Relaxed structures: P-4m2 InGaSb2(100) [zincblende (110)] on Pnma LaYO3(001)

2 cells of InGaSb2(100) on 1 of LaYO3(001), with [001] along [100]; the film is strained by −4.5% and −4.9% in the plane and +3.8% along its normal. The learned potential PET-MAD placed the film on the substrate, for up to three pairs of terminations. DFT then relaxed up to 6 Å on each side of the interface, with the rest of the substrate held and the rest of the film rigid, and the same atoms of each slab alone.

The interface (10 Ga, 10 In, 14 La, 42 O, 20 Sb and 14 Y atoms), relaxed in r2SCAN+rVV10:
110
Lattice="6.0746 0 0 0 8.4871 0 0 0 56" pbc="T T F"
O 2.26 0.183 6.826
O 2.263 4.059 6.83
O 0.551 6.366 7.238
La 2.94 6.367 7.353
La 3.257 2.121 7.533
Y 0.226 4.265 7.688
Y 0.224 8.466 7.689
O 5.654 2.121 7.83
O 4.309 4.893 8.726
O 4.305 7.842 8.72
O 1.014 4.527 9.646
O 1.011 8.207 9.646
O 2.721 2.122 9.772
La 5.748 6.364 10.408
Y 3.072 4.263 10.504
Y 3.071 8.466 10.504
La 0.363 2.122 10.683
O 3.391 6.366 11.288
O 4.896 0.587 11.661
O 4.896 3.657 11.661
O 1.859 0.587 12.343
O 1.859 3.657 12.343
O 0.364 6.365 12.705
La 3.339 2.122 13.376
Y 0 0 13.469
Y 0 4.244 13.469
La 2.735 6.365 13.562
O 5.711 2.122 14.233
O 4.215 4.83 14.595
O 4.215 7.901 14.595
O 1.178 4.83 15.277
O 1.178 7.901 15.277
O 2.674 2.122 15.639
La 5.772 6.365 16.31
Y 3.037 0 16.403
Y 3.037 4.244 16.403
La 0.302 2.122 16.496
O 3.401 6.365 17.166
O 4.896 0.587 17.529
O 4.896 3.657 17.529
O 1.859 0.587 18.21
O 1.859 3.657 18.21
O 0.364 6.365 18.573
La 3.339 2.122 19.243
Y 0 0 19.337
Y 0 4.244 19.337
La 2.735 6.365 19.43
O 5.711 2.122 20.1
O 4.215 4.83 20.463
O 4.215 7.901 20.463
O 1.285 4.843 21.076
O 1.284 7.888 21.077
O 2.707 2.121 21.607
La 5.783 6.364 22.126
Y 3.054 0 22.286
Y 3.054 4.241 22.286
La 0.274 2.12 22.378
O 5.181 0.158 23.062
O 5.181 4.083 23.061
O 3.342 6.364 23.086
O 1.933 0.53 24.247
O 1.93 3.705 24.243
O 0.404 6.364 24.547
Y 5.971 0.004 25.049
O 5.34 2.12 24.954
Y 5.971 4.236 25.048
La 2.798 6.366 25.262
La 3.124 2.12 25.543
O 4.007 4.494 26.204
O 4.008 8.233 26.206
Sb 0.492 2.119 27.929
Sb 0.683 6.361 28.028
In 4.851 4.353 28.186
In 4.852 8.372 28.188
Ga 1.636 2.117 30.306
Sb 3.193 0.014 30.392
Sb 3.194 4.22 30.392
Ga 1.711 6.36 30.44
In 4.761 0.023 32.684
Sb 0.45 2.116 32.684
In 4.762 4.208 32.684
Sb 0.387 6.359 32.719
Ga 1.744 2.116 35.001
Sb 3.235 4.238 35.003
Ga 1.744 6.359 35.001
Sb 3.235 8.481 35.003
Sb 0.418 2.117 37.309
In 4.766 4.237 37.311
Sb 0.418 6.36 37.309
In 4.766 8.481 37.311
Ga 1.744 2.116 39.616
Sb 3.235 4.238 39.617
Ga 1.744 6.359 39.616
Sb 3.235 8.481 39.617
Sb 0.418 2.117 41.923
In 4.766 4.237 41.925
Sb 0.418 6.36 41.923
In 4.766 8.481 41.925
Ga 1.744 2.116 44.23
Sb 3.235 4.238 44.232
Ga 1.744 6.359 44.23
Sb 3.235 8.481 44.232
Sb 0.362 2.114 46.457
Sb 0.362 6.358 46.457
In 4.66 4.236 46.672
In 4.66 8.479 46.672
Ga 2.198 2.111 48.301
Ga 2.198 6.355 48.301
Sb 3.398 4.233 49.222
Sb 3.398 8.477 49.222

The strained slab of P-4m2 InGaSb2(100) [zincblende (110)] alone (10 Ga, 10 In and 20 Sb atoms), relaxed in r2SCAN+rVV10:
40
Lattice="6.0746 0 0 0 8.4871 0 0 0 34.56" pbc="T T F"
Sb 0.721 2.116 6.557
Sb 0.721 6.359 6.557
In 5.241 4.237 7.318
In 5.241 8.481 7.317
Ga 1.688 2.118 9.051
Ga 1.688 6.362 9.051
Sb 3.214 4.24 9.178
Sb 3.214 8.483 9.178
Sb 0.441 2.113 11.427
Sb 0.441 6.356 11.427
In 4.777 4.235 11.475
In 4.777 8.478 11.475
Ga 1.735 2.108 13.761
Sb 3.226 4.23 13.763
Ga 1.735 6.352 13.761
Sb 3.226 8.474 13.763
Sb 0.409 2.109 16.069
In 4.757 4.229 16.071
Sb 0.409 6.353 16.069
In 4.757 8.473 16.071
Ga 1.735 2.108 18.376
Sb 3.226 4.23 18.377
Ga 1.735 6.352 18.376
Sb 3.226 8.474 18.377
Sb 0.409 2.109 20.683
In 4.757 4.229 20.685
Sb 0.409 6.353 20.683
In 4.757 8.473 20.685
Ga 1.735 2.108 22.99
Sb 3.226 4.23 22.991
Ga 1.735 6.352 22.99
Sb 3.226 8.474 22.991
Sb 0.353 2.107 25.217
Sb 0.353 6.35 25.217
In 4.651 4.228 25.431
In 4.651 8.472 25.431
Ga 2.189 2.104 27.061
Ga 2.189 6.348 27.061
Sb 3.389 4.226 27.982
Sb 3.389 8.469 27.982

The strained slab of P-4m2 InGaSb2(100) [zincblende (110)] alone (10 Ga, 10 In and 20 Sb atoms), relaxed in r2SCAN+rVV10:
40
Lattice="6.0746 0 0 0 8.4871 0 0 0 34.56" pbc="T T F"
Sb 0.537 2.125 6.559
Sb 0.537 6.369 6.559
Ga 5.423 0.003 7.518
Ga 5.423 4.247 7.518
In 1.846 2.127 9.074
In 1.846 6.37 9.074
Sb 3.595 0.005 9.384
Sb 3.595 4.248 9.384
Sb 0.411 2.124 11.512
Sb 0.411 6.368 11.512
Ga 4.979 0.002 11.639
Ga 4.979 4.246 11.639
Sb 3.617 0 13.886
In 1.891 2.12 13.888
Sb 3.617 4.243 13.886
In 1.891 6.363 13.888
Sb 0.36 2.121 16.195
Ga 4.943 4.242 16.193
Sb 0.36 6.364 16.195
Ga 4.943 8.486 16.193
Sb 3.617 0 18.5
In 1.891 2.12 18.502
Sb 3.617 4.243 18.5
In 1.891 6.363 18.502
Sb 0.36 2.121 20.809
Ga 4.943 4.242 20.807
Sb 0.36 6.364 20.809
Ga 4.943 8.486 20.807
Sb 3.617 0 23.114
In 1.891 2.12 23.116
Sb 3.617 4.243 23.114
In 1.891 6.363 23.116
Sb 0.314 2.119 25.395
Sb 0.314 6.362 25.395
Ga 4.869 4.24 25.488
Ga 4.869 8.484 25.488
In 2.357 2.117 27.229
In 2.357 6.361 27.229
Sb 3.906 4.239 27.989
Sb 3.906 8.482 27.989
